Relaxed structures: F-43m ZnS(111)A on R-3m SrUO4(01-12)

4 cells of ZnS(111)A on 2 of SrUO4(01-12), with [10-1] along [20-2-1]; the film is strained by +2.8% and +0.1% in the plane and −0.8% along its normal. The learned potential PET-MAD placed the film on the substrate, for up to three pairs of terminations. DFT then relaxed up to 6 Å on each side of the interface, with the rest of the substrate held and the rest of the film rigid, and the same atoms of each slab alone.

The interface (48 O, 32 S, 12 Sr, 12 U and 32 Zn atoms), relaxed in r2SCAN+rVV10:
136
Lattice="3.9047 6.5825 0 -3.9047 6.5825 0 0 0 56" pbc="T T F"
O -1.603 3.19 6.77
O -1.603 9.772 6.77
O -0.003 5.771 6.954
O -0.003 12.354 6.954
Sr -1.888 7.264 7.624
Sr 2.016 7.264 7.624
U -0.006 4 7.765
U -0.006 10.582 7.765
O 0.143 2.129 8.414
O 0.143 8.711 8.414
O -2.036 4.869 8.607
O 1.869 4.87 8.607
O -0.073 4.336 10.049
O -0.073 10.918 10.049
O -1.951 7.03 10.174
O 1.953 7.03 10.174
Sr -0.017 1.91 10.903
U -1.986 5.21 10.912
U 1.918 5.21 10.912
Sr -0.017 8.492 10.903
O -1.996 3.365 11.593
O 1.909 3.365 11.593
O 0 6.086 11.8
O 0 12.669 11.8
O -1.952 5.555 13.194
O 1.952 5.555 13.194
O 0 1.671 13.409
O 0 8.254 13.409
U 0 6.399 14.085
Sr -1.952 9.691 14.085
Sr 1.952 9.691 14.085
U 0 12.982 14.085
O 0 4.545 14.761
O 0 11.128 14.761
O -1.952 7.244 14.977
O 1.952 7.244 14.977
O 0 0.13 16.371
O 0 6.713 16.371
O -1.952 9.412 16.587
O 1.952 9.412 16.587
Sr 0 4.266 17.262
U -1.952 7.558 17.262
U 1.952 7.558 17.262
Sr 0 10.849 17.262
O -1.952 5.703 17.938
O 1.952 5.703 17.938
O 0 1.82 18.154
O 0 8.402 18.154
O -1.952 7.868 19.555
O 1.952 7.875 19.561
O -0.003 3.995 19.756
O 0.007 10.577 19.756
U 0.005 2.144 20.438
Sr 1.954 5.459 20.44
U -0.002 8.727 20.437
Sr -1.951 5.453 20.452
O 0.007 0.309 21.155
O -0.004 6.891 21.155
O -1.95 9.615 21.303
O 1.955 9.61 21.334
O 0.031 2.479 22.692
O -0.025 9.062 22.692
O 1.958 5.208 22.918
O -1.947 5.183 22.98
U -1.948 3.326 23.565
U 1.957 3.345 23.55
Sr 0.021 6.639 23.749
Sr -0.012 0.057 23.75
O 1.956 8.13 24.166
O -1.948 8.113 24.357
O 0.064 4.144 24.487
O -0.049 10.726 24.487
Zn -0.087 4.438 26.477
Zn -1.943 7.71 26.523
Zn 0.107 11.02 26.477
S -0.051 0.116 26.811
S 0.071 6.699 26.81
S 1.962 9.781 26.874
S 1.962 3.396 26.998
Zn 0.007 0.115 29.145
Zn 0.018 6.698 29.144
Zn -1.94 3.407 29.186
Zn 1.965 3.411 29.334
S -1.94 5.629 29.932
S 0.002 2.319 29.958
S 1.964 5.646 29.95
S 0.022 8.902 29.957
Zn 0.013 2.353 32.276
Zn -1.94 5.644 32.276
Zn 1.965 5.644 32.276
Zn 0.013 8.935 32.276
S 0.012 4.566 33.022
S -1.94 7.857 33.022
S 1.965 7.857 33.022
S 0.012 11.149 33.022
Zn 0.013 4.547 35.351
Zn -1.94 7.838 35.351
Zn 1.965 7.838 35.351
Zn 0.013 11.129 35.351
S 0.012 0.178 36.097
S -1.94 3.469 36.097
S 1.965 3.469 36.097
S 0.012 6.76 36.097
Zn 0.013 0.159 38.426
Zn -1.94 3.45 38.426
Zn 1.965 3.45 38.426
Zn 0.013 6.741 38.426
S 0.012 2.372 39.171
S -1.94 5.663 39.171
S 1.965 5.663 39.171
S 0.012 8.954 39.171
Zn 0.013 2.353 41.501
Zn -1.94 5.644 41.501
Zn 1.965 5.644 41.501
Zn 0.013 8.935 41.501
S 0.012 4.566 42.246
S -1.94 7.857 42.246
S 1.965 7.857 42.246
S 0.012 11.149 42.246
Zn 0.04 4.545 44.576
Zn -1.942 7.898 44.574
Zn 1.964 7.879 44.572
Zn -0.017 11.149 44.579
S 0.012 6.784 45.23
S 0.008 0.214 45.267
S -1.947 3.516 45.257
S 1.97 3.503 45.471
Zn -1.912 3.726 47.55
Zn -0.172 6.743 47.527
Zn -3.777 6.746 47.573
Zn 1.996 3.524 47.883
S -0.07 2.398 48.417
S 1.917 5.824 48.396
S 0.111 8.977 48.408
S -1.958 5.771 48.511
Zn 1.924 7.961 49.18

The strained slab of F-43m ZnS(111)A alone (32 S and 32 Zn atoms), relaxed in r2SCAN+rVV10:
64
Lattice="3.9047 6.5825 0 -3.9047 6.5825 0 0 0 35.84" pbc="T T F"
Zn -0.096 4.555 6.702
Zn -1.929 7.656 6.704
Zn 0.142 11.138 6.702
S -0.077 0.196 6.791
S -1.929 3.271 6.8
S 1.976 3.422 6.831
S 0.124 6.778 6.792
Zn 0.016 0.157 9.115
Zn -1.925 3.427 9.121
Zn 0.04 6.741 9.116
Zn 1.98 3.443 9.213
S 0.025 2.364 9.913
S -1.925 5.656 9.902
S 1.98 5.664 9.911
S 0.029 8.947 9.913
Zn 0.029 2.384 12.234
Zn -1.923 5.676 12.234
Zn 1.982 5.676 12.234
Zn 0.029 8.967 12.234
S 0.029 4.598 12.98
S -1.923 7.889 12.98
S 1.982 7.889 12.98
S 0.029 11.18 12.98
Zn 0.029 4.579 15.309
Zn -1.923 7.87 15.309
Zn 1.982 7.87 15.309
Zn 0.029 11.161 15.309
S 0.029 0.209 16.055
S -1.923 3.501 16.055
S 1.982 3.501 16.055
S 0.029 6.792 16.055
Zn 0.029 0.19 18.384
Zn -1.923 3.482 18.384
Zn 1.982 3.482 18.384
Zn 0.029 6.773 18.384
S 0.029 2.404 19.13
S -1.923 5.695 19.13
S 1.982 5.695 19.13
S 0.029 8.986 19.13
Zn 0.029 2.384 21.459
Zn -1.923 5.676 21.459
Zn 1.982 5.676 21.459
Zn 0.029 8.967 21.459
S 0.029 4.598 22.204
S -1.923 7.889 22.204
S 1.982 7.889 22.204
S 0.029 11.18 22.204
Zn 0.057 4.577 24.534
Zn -1.925 7.93 24.532
Zn 1.981 7.911 24.53
Zn 0 11.181 24.537
S 0.025 0.246 25.225
S -1.931 3.547 25.215
S 0.029 6.815 25.188
S 1.987 3.535 25.429
Zn -1.895 3.758 27.508
Zn -3.76 6.778 27.531
Zn -0.155 6.775 27.486
Zn 2.013 3.556 27.841
S -0.053 2.43 28.375
S 1.934 5.856 28.354
S 0.128 9.008 28.366
S -1.941 5.803 28.469
Zn 1.941 7.993 29.138

The interface (48 O, 32 S, 12 Sr, 12 U and 32 Zn atoms), relaxed in r2SCAN+rVV10:
136
Lattice="3.9047 6.5825 0 -3.9047 6.5825 0 0 0 56" pbc="T T F"
O -1.603 3.19 6.615
O -1.603 9.772 6.615
O -0.003 5.771 6.8
O -0.003 12.354 6.8
Sr -1.888 7.264 7.47
Sr 2.016 7.264 7.47
U -0.006 4 7.61
U -0.006 10.582 7.61
O 0.143 2.129 8.259
O 0.143 8.711 8.259
O -2.036 4.869 8.453
O 1.869 4.87 8.453
O -0.073 4.336 9.895
O -0.073 10.918 9.895
O -1.951 7.03 10.019
O 1.953 7.03 10.019
Sr -0.017 1.91 10.748
Sr -0.017 8.492 10.748
U -1.986 5.21 10.758
U 1.918 5.21 10.758
O -1.996 3.365 11.439
O 1.909 3.365 11.439
O 0 6.086 11.645
O 0 12.669 11.645
O -1.952 5.555 13.039
O 1.952 5.555 13.039
O 0 1.671 13.255
O 0 8.254 13.255
U 0 6.399 13.931
Sr -1.952 9.691 13.931
Sr 1.952 9.691 13.931
U 0 12.982 13.931
O 0 4.545 14.606
O 0 11.128 14.606
O -1.952 7.244 14.822
O 1.952 7.244 14.822
O 0 0.13 16.216
O 0 6.713 16.216
O -1.952 9.412 16.432
O 1.952 9.412 16.432
Sr 0 4.266 17.108
U -1.952 7.558 17.108
U 1.952 7.558 17.108
Sr 0 10.849 17.108
O -1.952 5.703 17.784
O 1.952 5.703 17.784
O 0 1.82 18
O 0 8.402 18
O 1.956 7.846 19.395
O -1.955 7.859 19.396
O 0.001 4.013 19.603
O -0.001 10.577 19.604
U 0.001 2.182 20.303
Sr -1.966 5.463 20.267
Sr 1.974 5.466 20.325
U -0.004 8.714 20.269
O -0.012 6.883 21.011
O 0.017 0.402 21.103
O 1.958 9.553 21.13
O -1.963 9.582 21.153
O 0.047 9.062 22.54
O -0.068 2.725 22.696
O -2.064 5.124 22.679
O 2.049 5.274 22.798
U 1.861 9.931 23.424
U -1.896 9.955 23.46
Sr 0.052 6.664 23.592
Sr 0.049 0.103 23.722
O -1.915 8.15 24.143
O 1.943 8.218 24.305
O -0.059 10.529 24.6
O 0.8 4.116 24.903
S -1.719 5.436 25.528
Zn 0.32 10.679 26.609
Zn 0.239 4.106 26.772
Zn -1.716 7.197 27.099
S -1.65 9.483 27.548
S -1.688 3.028 27.727
Zn 2.185 7.403 27.667
S 0.154 12.789 27.833
S 0.311 6.221 27.883
Zn -1.665 9.517 29.903
Zn -1.679 2.989 30.076
Zn -3.674 6.245 30.161
Zn 0.288 6.242 30.196
S 0.284 1.906 30.807
S 2.218 5.108 30.849
S -1.696 5.188 30.846
S 0.27 8.488 30.823
Zn 0.267 1.904 33.161
Zn -1.685 5.195 33.161
Zn 2.22 5.195 33.161
Zn 0.267 8.486 33.161
S 0.267 4.117 33.907
S -1.685 7.408 33.907
S 2.22 7.409 33.907
S 0.267 10.7 33.907
Zn 0.267 4.098 36.236
Zn -1.685 7.389 36.236
Zn 2.22 7.389 36.236
Zn 0.267 10.681 36.236
S -1.685 3.02 36.981
S -3.637 6.311 36.981
S 0.267 6.311 36.981
S -1.685 9.603 36.981
Zn -1.685 3.001 39.31
Zn -3.637 6.292 39.31
Zn 0.267 6.292 39.31
Zn -1.685 9.584 39.31
S 0.267 1.923 40.056
S -1.685 5.214 40.056
S 2.22 5.214 40.056
S 0.267 8.506 40.056
Zn 0.267 1.904 42.385
Zn -1.685 5.195 42.385
Zn 2.22 5.195 42.385
Zn 0.267 8.486 42.385
S 0.267 4.117 43.131
S -1.685 7.408 43.131
S 2.22 7.409 43.131
S 0.267 10.7 43.131
Zn 0.262 4.132 45.447
Zn -1.708 7.411 45.465
Zn 2.234 7.411 45.464
Zn 0.262 10.73 45.466
S -1.702 3.047 46.213
S -3.642 6.346 46.187
S 0.264 6.364 46.21
S -1.68 9.629 46.213
Zn -1.274 3.295 48.474
Zn 1.796 3.295 48.472
Zn 0.26 5.917 48.482
Zn -3.645 6.352 48.539
S 0.26 1.943 49.389
S -1.714 5.302 49.376
S 2.235 5.303 49.373

The strained slab of F-43m ZnS(111)A alone (32 S and 32 Zn atoms), relaxed in r2SCAN+rVV10:
64
Lattice="3.9047 6.5825 0 -3.9047 6.5825 0 0 0 38.4" pbc="T T F"
S -1.683 5.171 7.193
Zn -0.001 4.196 8.62
Zn -1.683 7.097 8.623
Zn 0.54 10.779 8.619
S -1.683 9.553 9.085
Zn 2.221 7.309 9.49
S -1.684 2.933 9.687
S -3.646 6.27 9.689
S 0.28 6.269 9.691
Zn -1.683 9.563 11.527
Zn -1.683 2.959 12
Zn -3.645 6.274 12.003
Zn 0.279 6.274 12.004
S 0.328 1.936 12.616
S 2.222 5.127 12.618
S 0.211 8.519 12.616
S -1.683 5.19 12.666
Zn 0.27 1.922 14.957
Zn -1.682 5.213 14.957
Zn 2.223 5.213 14.957
Zn 0.27 8.505 14.957
S 0.27 4.136 15.703
S -1.682 7.427 15.703
S 2.223 7.427 15.703
S 0.27 10.718 15.703
Zn 0.27 4.116 18.032
Zn -1.682 7.408 18.032
Zn 2.223 7.408 18.032
Zn 0.27 10.699 18.032
S -1.682 3.038 18.778
S -3.634 6.33 18.778
S 0.27 6.33 18.778
S -1.682 9.621 18.778
Zn -1.682 3.019 21.107
Zn -3.634 6.311 21.107
Zn 0.27 6.311 21.107
Zn -1.682 9.602 21.107
S 0.27 1.941 21.853
S -1.682 5.233 21.853
S 2.223 5.233 21.853
S 0.27 8.524 21.853
Zn 0.27 1.922 24.182
Zn -1.682 5.213 24.182
Zn 2.223 5.213 24.182
Zn 0.27 8.505 24.182
S 0.27 4.136 24.927
S -1.682 7.427 24.927
S 2.223 7.427 24.927
S 0.27 10.718 24.927
Zn 0.265 4.15 27.243
Zn -1.704 7.429 27.261
Zn 2.237 7.429 27.261
Zn 0.265 10.749 27.262
S -1.699 3.066 28.009
S -3.639 6.364 27.983
S 0.267 6.382 28.006
S -1.676 9.648 28.009
Zn -1.271 3.314 30.27
Zn 1.799 3.314 30.268
Zn 0.263 5.935 30.279
Zn -3.642 6.37 30.335
S 0.263 1.961 31.185
S -1.711 5.32 31.172
S 2.238 5.321 31.169
